Relaxed structures from a DFT study of HCOOH adsorbed on β-Si3N4(0001) with 6.0 NH2 and 6.0 NH per nm²

They can include metastable forms and reference structures, such as a clean host or a free molecule. Learned potentials proposed many of the starting structures, and made any amorphous part.

A slab (CH47N69O2Si45), relaxed in r2SCAN+rVV10 with the first 60 atoms held:
164
Lattice="13.1581 0 0 -6.5791 11.3953 0 0 0 26" pbc="T T F"
H 10.907 0.976 5
H 6.859 1.361 5
H 1.971 1.461 5
H 4.328 4.775 5
H 0.28 5.159 5
H 8.55 5.26 5
H -2.251 8.573 5
H 6.859 8.957 5
H 1.971 9.058 5
H 4.546 1.866 5.36
H -0.657 2.727 5.36
H 9.268 3.005 5.359
H -2.033 5.664 5.36
H 5.922 6.525 5.36
H 2.689 6.803 5.359
H 4.546 9.463 5.36
H -0.657 10.323 5.36
H -3.89 10.602 5.359
N 8.772 0 6.197
Si 10.487 0.212 6.197
Si 7.731 1.379 6.197
Si 1.52 2.207 6.197
N -0.203 2.392 6.197
N 4.609 2.426 6.197
N 8.752 2.779 6.197
N 2.193 3.798 6.197
Si 3.908 4.011 6.197
Si 1.152 5.177 6.197
Si 8.099 6.006 6.197
N -1.97 6.225 6.197
N 6.376 6.191 6.197
N 2.173 6.577 6.197
N -4.386 7.597 6.197
Si -2.672 7.809 6.197
Si 7.731 8.975 6.197
Si 1.52 9.804 6.197
N -0.203 9.989 6.197
N 4.609 10.023 6.197
N -4.406 10.375 6.197
N 4.386 0 7.649
N 10.985 1.02 7.649
N 1.97 1.372 7.649
N 6.782 1.406 7.649
Si 5.059 1.591 7.649
Si -1.152 2.42 7.649
Si 9.251 3.586 7.649
N -2.193 3.799 7.649
N 4.406 4.818 7.649
N 0.203 5.205 7.649
N 8.549 5.171 7.649
Si -1.52 5.389 7.649
Si 5.427 6.218 7.649
Si 2.672 7.384 7.649
N 4.386 7.597 7.649
N -2.173 8.617 7.649
N 1.97 8.969 7.649
N 6.782 9.003 7.649
Si 5.059 9.188 7.649
Si -1.152 10.017 7.649
Si -3.908 11.183 7.649
N 8.77 0 9.129
Si 10.49 0.2 9.102
Si 7.736 1.389 9.103
Si 1.511 2.208 9.103
N -0.217 2.393 9.099
N 4.619 2.412 9.096
N 8.758 2.792 9.094
N 2.194 3.799 9.126
Si 3.916 3.998 9.104
Si 1.161 5.187 9.096
Si 8.083 6.007 9.102
N -1.963 6.211 9.095
N 6.359 6.189 9.096
N 2.179 6.592 9.096
N -4.386 7.597 9.13
Si -2.665 7.798 9.102
Si 7.739 8.987 9.102
Si 1.505 9.805 9.102
N -0.219 9.988 9.095
N 4.617 10.01 9.096
N -4.398 10.389 9.094
N 0.213 5.212 10.549
N 10.978 1.006 10.557
N 1.964 1.381 10.555
N 6.795 1.421 10.558
Si 5.074 1.589 10.561
Si -1.169 2.407 10.552
Si 9.242 3.602 10.554
N 10.96 3.797 10.649
N 4.407 4.798 10.559
N 8.532 5.176 10.555
Si -1.507 5.383 10.554
Si 5.413 6.202 10.56
Si 2.666 7.403 10.556
N -2.163 8.597 10.557
N 1.955 8.977 10.558
N 6.796 9.013 10.556
Si 5.077 9.181 10.556
Si -1.161 10.005 10.558
Si -3.91 11.199 10.555
N 4.388 -0.001 10.65
N 4.385 7.595 10.652
N -0.153 2.4 11.924
N 4.566 2.455 11.945
N 8.75 2.727 11.938
N -2.018 6.245 11.941
N 6.422 6.212 11.939
N 2.163 6.53 11.939
N -0.154 10.015 11.94
N 4.571 10.051 11.938
N -4.4 10.315 11.933
Si 10.478 0.222 12.019
Si 7.72 1.364 12.023
Si 1.542 2.196 12.03
Si 3.898 4.026 12.031
Si 1.161 5.152 11.995
Si 8.115 6.006 12.019
Si -2.681 7.824 12.02
Si 7.725 8.956 12.02
Si 1.541 9.807 12.024
N 8.773 0.005 12.184
N 2.188 3.791 12.167
N -4.384 7.593 12.181
H 4.158 1.828 12.639
H 9.491 2.723 12.635
H -2.465 5.619 12.611
H 2.924 6.478 12.617
H 6.077 6.878 12.629
H 4.157 9.42 12.624
H -3.646 10.274 12.618
H -0.496 10.691 12.622
H -0.658 2.642 12.765
N 6.726 1.292 13.431
N 2.072 1.367 13.44
N 4.311 4.937 13.426
N 8.683 5.175 13.428
H -0.421 6.045 13.44
N -2.237 8.72 13.427
N 6.728 8.883 13.428
N 2.113 8.984 13.429
H 1.795 0.399 13.514
N 10.94 1.092 13.453
N 0.257 5.287 13.496
H 6.055 2.031 13.583
H 8.333 4.24 13.581
H 5.274 5.155 13.621
H 1.823 8.031 13.589
H -1.261 8.94 13.564
H 6.057 9.624 13.57
H 11.907 1.033 13.743
H -0.254 4.452 13.768
H 10.345 0.885 14.244
H 7.2 1.035 14.284
H 1.862 1.867 14.296
H 3.758 4.799 14.26
H 8.63 5.724 14.275
H -2.675 8.418 14.285
H 7.221 8.665 14.282
H 2.096 9.525 14.282
H 1.191 5.282 14.699
O 1.812 5.159 15.563
O 0.806 3.146 15.654
C 1.575 3.983 16.087
H 2.172 3.814 16.999

A slab (CH47N69O2Si45), relaxed in r2SCAN+rVV10 with the first 60 atoms held:
164
Lattice="13.1581 0 0 -6.5791 11.3953 0 0 0 26" pbc="T T F"
H 10.907 0.976 5
H 6.859 1.361 5
H 1.971 1.461 5
H 4.328 4.775 5
H 0.28 5.159 5
H 8.55 5.26 5
H -2.251 8.573 5
H 6.859 8.957 5
H 1.971 9.058 5
H 4.546 1.866 5.36
H -0.657 2.727 5.36
H 9.268 3.005 5.359
H -2.033 5.664 5.36
H 5.922 6.525 5.36
H 2.689 6.803 5.359
H 4.546 9.463 5.36
H -0.657 10.323 5.36
H -3.89 10.602 5.359
N 8.772 0 6.197
Si 10.487 0.212 6.197
Si 7.731 1.379 6.197
Si 1.52 2.207 6.197
N -0.203 2.392 6.197
N 4.609 2.426 6.197
N 8.752 2.779 6.197
N 2.193 3.798 6.197
Si 3.908 4.011 6.197
Si 1.152 5.177 6.197
Si 8.099 6.006 6.197
N -1.97 6.225 6.197
N 6.376 6.191 6.197
N 2.173 6.577 6.197
N -4.386 7.597 6.197
Si -2.672 7.809 6.197
Si 7.731 8.975 6.197
Si 1.52 9.804 6.197
N -0.203 9.989 6.197
N 4.609 10.023 6.197
N -4.406 10.375 6.197
N 4.386 0 7.649
N 10.985 1.02 7.649
N 1.97 1.372 7.649
N 6.782 1.406 7.649
Si 5.059 1.591 7.649
Si -1.152 2.42 7.649
Si 9.251 3.586 7.649
N -2.193 3.799 7.649
N 4.406 4.818 7.649
N 0.203 5.205 7.649
N 8.549 5.171 7.649
Si -1.52 5.389 7.649
Si 5.427 6.218 7.649
Si 2.672 7.384 7.649
N 4.386 7.597 7.649
N -2.173 8.617 7.649
N 1.97 8.969 7.649
N 6.782 9.003 7.649
Si 5.059 9.188 7.649
Si -1.152 10.017 7.649
Si -3.908 11.183 7.649
N 8.774 0 9.128
Si 10.494 0.2 9.102
Si 7.74 1.389 9.102
Si 1.506 2.208 9.1
N -0.219 2.39 9.095
N 4.615 2.413 9.097
N 8.758 2.793 9.095
N 2.191 3.797 9.128
Si 3.912 4 9.102
Si 1.158 5.189 9.103
Si 8.084 6.008 9.102
N -1.962 6.213 9.095
N 6.359 6.191 9.095
N 2.181 6.59 9.095
N -4.387 7.599 9.13
Si -2.666 7.797 9.102
Si 7.737 8.987 9.103
Si 1.507 9.805 9.101
N -0.218 9.988 9.094
N 4.619 10.01 9.096
N -4.397 10.389 9.096
N 10.99 1.004 10.556
N 1.954 1.372 10.56
N 6.798 1.413 10.555
Si 5.081 1.588 10.554
Si -1.171 2.413 10.552
Si 9.241 3.605 10.556
N 10.96 3.802 10.645
N 4.405 4.803 10.553
N 0.215 5.218 10.557
N 8.532 5.179 10.556
Si -1.504 5.388 10.557
Si 5.415 6.205 10.558
Si 2.667 7.4 10.557
N -2.17 8.6 10.556
N 1.954 8.974 10.554
N 6.797 9.023 10.56
Si 5.075 9.185 10.559
Si -1.159 10.002 10.556
Si -3.905 11.194 10.556
N 4.391 0 10.653
N 4.386 7.598 10.651
N -0.166 2.439 11.933
N 4.577 2.47 11.929
N 8.744 2.731 11.937
N 6.422 6.215 11.938
N -2.005 6.252 11.944
N 2.165 6.531 11.939
N -0.156 10.009 11.938
N 4.563 10.053 11.94
N -4.392 10.324 11.949
Si 10.473 0.23 12.019
Si 7.723 1.365 12.023
Si 1.527 2.232 11.995
Si 3.898 4.036 12.026
Si 1.141 5.167 12.025
Si 8.116 6.008 12.022
Si -2.677 7.821 12.021
Si 7.726 8.959 12.022
Si 1.54 9.803 12.019
N 8.77 -0.001 12.178
N 2.194 3.801 12.16
N -4.383 7.599 12.181
H 9.494 2.695 12.627
H -0.493 3.141 12.599
H -2.411 5.62 12.633
H 2.92 6.489 12.624
H 6.074 6.877 12.629
H 4.142 9.42 12.62
H -3.611 10.227 12.601
H -0.5 10.683 12.621
H 4.397 1.857 12.714
H 1.694 0.363 13.363
N 10.904 1.14 13.421
N 6.739 1.28 13.437
N 4.305 4.94 13.429
N 0.171 5.059 13.447
N 8.68 5.181 13.43
N -2.247 8.735 13.424
N 6.726 8.896 13.428
N 2.104 8.978 13.428
N 1.913 1.353 13.482
H 11.876 1.378 13.551
H 8.36 4.235 13.578
H 5.269 5.149 13.63
H -0.484 5.8 13.645
H 1.791 8.03 13.579
H -1.268 8.934 13.569
H 6.046 9.632 13.557
H 6.122 2.034 13.694
H 1.308 1.735 14.207
H 10.472 0.839 14.283
H 7.192 0.897 14.254
H 3.762 4.733 14.256
H 0.681 4.772 14.274
H 8.637 5.723 14.281
H -2.691 8.429 14.278
H 7.213 8.684 14.287
H 2.07 9.519 14.28
H 3.141 1.571 14.356
O 3.915 1.761 15.069
O 2.525 3.401 15.75
C 3.552 2.756 15.84
H 4.31 2.966 16.614

A slab (CH47N69O2Si45), relaxed in r2SCAN+rVV10 with the first 60 atoms held:
164
Lattice="13.1581 0 0 -6.5791 11.3953 0 0 0 26" pbc="T T F"
H 10.907 0.976 5
H 6.859 1.361 5
H 1.971 1.461 5
H 4.328 4.775 5
H 0.28 5.159 5
H 8.55 5.26 5
H -2.251 8.573 5
H 6.859 8.957 5
H 1.971 9.058 5
H 4.546 1.866 5.36
H -0.657 2.727 5.36
H 9.268 3.005 5.359
H -2.033 5.664 5.36
H 5.922 6.525 5.36
H 2.689 6.803 5.359
H 4.546 9.463 5.36
H -0.657 10.323 5.36
H -3.89 10.602 5.359
N 8.772 0 6.197
Si 10.487 0.212 6.197
Si 7.731 1.379 6.197
Si 1.52 2.207 6.197
N -0.203 2.392 6.197
N 4.609 2.426 6.197
N 8.752 2.779 6.197
N 2.193 3.798 6.197
Si 3.908 4.011 6.197
Si 1.152 5.177 6.197
Si 8.099 6.006 6.197
N -1.97 6.225 6.197
N 6.376 6.191 6.197
N 2.173 6.577 6.197
N -4.386 7.597 6.197
Si -2.672 7.809 6.197
Si 7.731 8.975 6.197
Si 1.52 9.804 6.197
N -0.203 9.989 6.197
N 4.609 10.023 6.197
N -4.406 10.375 6.197
N 4.386 0 7.649
N 10.985 1.02 7.649
N 1.97 1.372 7.649
N 6.782 1.406 7.649
Si 5.059 1.591 7.649
Si -1.152 2.42 7.649
Si 9.251 3.586 7.649
N -2.193 3.799 7.649
N 4.406 4.818 7.649
N 0.203 5.205 7.649
N 8.549 5.171 7.649
Si -1.52 5.389 7.649
Si 5.427 6.218 7.649
Si 2.672 7.384 7.649
N 4.386 7.597 7.649
N -2.173 8.617 7.649
N 1.97 8.969 7.649
N 6.782 9.003 7.649
Si 5.059 9.188 7.649
Si -1.152 10.017 7.649
Si -3.908 11.183 7.649
N 8.77 0 9.129
Si 10.49 0.2 9.102
Si 7.736 1.39 9.103
Si 1.511 2.208 9.103
N -0.217 2.393 9.099
N 4.619 2.412 9.096
N 8.758 2.792 9.094
N 2.194 3.799 9.126
Si 3.916 3.998 9.104
Si 1.161 5.187 9.096
Si 8.084 6.007 9.102
N -1.963 6.211 9.095
N 6.359 6.189 9.096
N 2.179 6.592 9.096
N -4.386 7.597 9.13
Si -2.665 7.798 9.102
Si 7.739 8.987 9.102
Si 1.505 9.805 9.102
N -0.219 9.988 9.095
N 4.618 10.01 9.096
N -4.398 10.389 9.094
N 0.213 5.212 10.549
N 10.978 1.006 10.557
N 1.964 1.381 10.555
N 6.795 1.421 10.558
Si 5.074 1.589 10.561
Si -1.168 2.407 10.552
Si 9.242 3.602 10.554
N 10.96 3.797 10.649
N 4.408 4.798 10.559
N 8.532 5.176 10.555
Si -1.507 5.383 10.554
Si 5.414 6.202 10.56
Si 2.667 7.403 10.556
N -2.163 8.597 10.557
N 1.955 8.977 10.557
N 6.796 9.014 10.556
Si 5.077 9.181 10.556
Si -1.161 10.005 10.558
Si -3.91 11.199 10.555
N 4.388 -0.001 10.65
N 4.385 7.595 10.651
N -0.153 2.4 11.924
N 4.565 2.455 11.944
N 8.75 2.727 11.938
N -2.018 6.245 11.941
N 6.423 6.212 11.939
N 2.163 6.53 11.939
N -0.153 10.015 11.94
N 4.571 10.051 11.938
N -4.4 10.315 11.933
Si 10.478 0.222 12.019
Si 7.72 1.364 12.023
Si 1.542 2.196 12.03
Si 3.898 4.026 12.031
Si 1.161 5.153 11.994
Si 8.115 6.006 12.019
Si -2.681 7.824 12.02
Si 7.725 8.957 12.019
Si 1.541 9.807 12.024
N 8.774 0.005 12.184
N 2.188 3.792 12.168
N -4.384 7.594 12.181
H 4.157 1.828 12.638
H 9.491 2.723 12.635
H -2.465 5.619 12.61
H 2.925 6.478 12.616
H 6.077 6.878 12.628
H 4.157 9.42 12.624
H -3.646 10.275 12.618
H -0.496 10.691 12.622
H -0.658 2.644 12.765
N 6.725 1.292 13.43
N 2.073 1.368 13.439
N 4.312 4.937 13.425
N 8.683 5.175 13.427
H -0.423 6.046 13.436
N -2.237 8.72 13.426
N 6.728 8.883 13.428
N 2.113 8.984 13.429
H 1.795 0.399 13.516
N 10.94 1.092 13.452
N 0.257 5.291 13.496
H 6.054 2.03 13.582
H 8.334 4.24 13.58
H 5.276 5.156 13.62
H 1.823 8.032 13.59
H -1.262 8.941 13.564
H 6.057 9.623 13.57
H 11.908 1.034 13.741
H -0.251 4.456 13.772
H 10.347 0.884 14.245
H 7.199 1.035 14.284
H 1.869 1.869 14.297
H 3.758 4.805 14.259
H 8.631 5.724 14.274
H -2.677 8.419 14.284
H 7.221 8.665 14.282
H 2.098 9.525 14.282
H 1.195 5.297 14.693
O 1.822 5.184 15.554
O 0.838 3.16 15.657
C 1.604 4.005 16.081
H 2.213 3.842 16.986

A slab (CH47N69O2Si45), relaxed in r2SCAN+rVV10 with the first 60 atoms held:
164
Lattice="13.1581 0 0 -6.5791 11.3953 0 0 0 26" pbc="T T F"
H 10.907 0.976 5
H 6.859 1.361 5
H 1.971 1.461 5
H 4.328 4.775 5
H 0.28 5.159 5
H 8.55 5.26 5
H -2.251 8.573 5
H 6.859 8.957 5
H 1.971 9.058 5
H 4.546 1.866 5.36
H -0.657 2.727 5.36
H 9.268 3.005 5.359
H -2.033 5.664 5.36
H 5.922 6.525 5.36
H 2.689 6.803 5.359
H 4.546 9.463 5.36
H -0.657 10.323 5.36
H -3.89 10.602 5.359
N 8.772 0 6.197
Si 10.487 0.212 6.197
Si 7.731 1.379 6.197
Si 1.52 2.207 6.197
N -0.203 2.392 6.197
N 4.609 2.426 6.197
N 8.752 2.779 6.197
N 2.193 3.798 6.197
Si 3.908 4.011 6.197
Si 1.152 5.177 6.197
Si 8.099 6.006 6.197
N -1.97 6.225 6.197
N 6.376 6.191 6.197
N 2.173 6.577 6.197
N -4.386 7.597 6.197
Si -2.672 7.809 6.197
Si 7.731 8.975 6.197
Si 1.52 9.804 6.197
N -0.203 9.989 6.197
N 4.609 10.023 6.197
N -4.406 10.375 6.197
N 4.386 0 7.649
N 10.985 1.02 7.649
N 1.97 1.372 7.649
N 6.782 1.406 7.649
Si 5.059 1.591 7.649
Si -1.152 2.42 7.649
Si 9.251 3.586 7.649
N -2.193 3.799 7.649
N 4.406 4.818 7.649
N 0.203 5.205 7.649
N 8.549 5.171 7.649
Si -1.52 5.389 7.649
Si 5.427 6.218 7.649
Si 2.672 7.384 7.649
N 4.386 7.597 7.649
N -2.173 8.617 7.649
N 1.97 8.969 7.649
N 6.782 9.003 7.649
Si 5.059 9.188 7.649
Si -1.152 10.017 7.649
Si -3.908 11.183 7.649
N 8.771 0.001 9.126
Si 10.491 0.205 9.103
Si 7.738 1.392 9.104
Si 1.506 2.208 9.102
N -0.219 2.393 9.094
N 4.619 2.412 9.097
N 8.76 2.794 9.096
N 2.192 3.799 9.13
Si 3.914 3.997 9.102
Si 1.158 5.189 9.102
Si 8.087 6.005 9.103
N -1.961 6.212 9.095
N 6.361 6.189 9.094
N 2.182 6.59 9.094
N -4.385 7.596 9.129
Si -2.665 7.797 9.102
Si 7.74 8.985 9.102
Si 1.506 9.807 9.096
N -0.219 9.986 9.096
N 4.615 10.011 9.099
N -4.399 10.389 9.096
N 1.959 8.974 10.548
N 10.98 1.011 10.555
N 1.954 1.379 10.556
N 6.799 1.418 10.559
Si 5.081 1.588 10.56
Si -1.165 2.41 10.555
Si 9.245 3.6 10.561
N 4.41 4.801 10.555
N 0.216 5.224 10.557
N 8.53 5.174 10.558
Si -1.505 5.388 10.558
Si 5.418 6.203 10.554
Si 2.671 7.399 10.553
N 4.389 7.593 10.649
N -2.172 8.6 10.558
N 6.798 9.005 10.557
Si 5.079 9.18 10.552
Si -1.165 10.003 10.556
Si -3.911 11.202 10.556
N 4.388 0 10.652
N -2.194 3.801 10.65
N -0.154 2.429 11.932
N 4.568 2.456 11.94
N 8.75 2.727 11.945
N 6.421 6.214 11.938
N -2.018 6.255 11.94
N 2.179 6.525 11.94
N -0.157 10.004 11.939
N 4.577 10.062 11.925
N -4.411 10.329 11.938
Si 10.486 0.238 12.03
Si 7.723 1.362 12.031
Si 1.54 2.212 12.019
Si 3.9 4.025 12.019
Si 1.144 5.162 12.02
Si 8.117 6.004 12.023
Si -2.685 7.827 12.024
Si 7.727 8.963 12.02
Si 1.537 9.824 11.994
N 8.781 -0.001 12.167
N 2.195 3.802 12.181
N 8.767 7.596 12.184
H 4.164 1.824 12.629
H 9.497 2.686 12.638
H -0.494 3.104 12.616
H -2.432 5.621 12.622
H 2.945 6.453 12.611
H 6.055 6.858 12.635
H -3.658 10.286 12.624
H -0.492 10.691 12.616
H 4.622 9.505 12.766
N 10.941 1.114 13.437
N 6.729 1.264 13.427
N 2.101 1.385 13.428
N 4.335 4.933 13.428
N 0.146 5.098 13.426
N 8.677 5.179 13.431
H 1.54 8.01 13.439
N -2.258 8.734 13.429
H 11.919 1.36 13.504
N 6.742 8.928 13.453
N 1.869 8.971 13.495
H 1.795 0.434 13.569
H 6.059 1.99 13.623
H 8.373 4.228 13.582
H 5.32 5.098 13.581
H -0.534 5.831 13.563
H -1.288 8.96 13.588
H 6.308 9.793 13.745
H 2.849 8.933 13.76
H 7.217 8.515 14.244
H 10.623 0.676 14.294
H 7.13 0.86 14.261
H 2.043 1.921 14.282
H 3.886 4.613 14.275
H 0.626 4.868 14.284
H 8.662 5.718 14.284
H -2.718 8.45 14.282
H 1.428 9.791 14.699
O 1.243 10.394 15.565
O 3.493 10.492 15.631
C 2.391 10.76 16.075
H 2.26 11.369 16.985
